Relaxed crystal structures

YCoSn (Pnma), relaxed in PBEsol:
{"group": "Pnma", "cell": {"a": 7.21, "b": 4.513, "c": 7.189}, "sites": [["Y", "4c", -0.0234, 0.25, 0.1981], ["Co", "4c", 0.1528, 0.25, 0.559], ["Sn", "4c", 0.2987, 0.25, 0.8906]]}
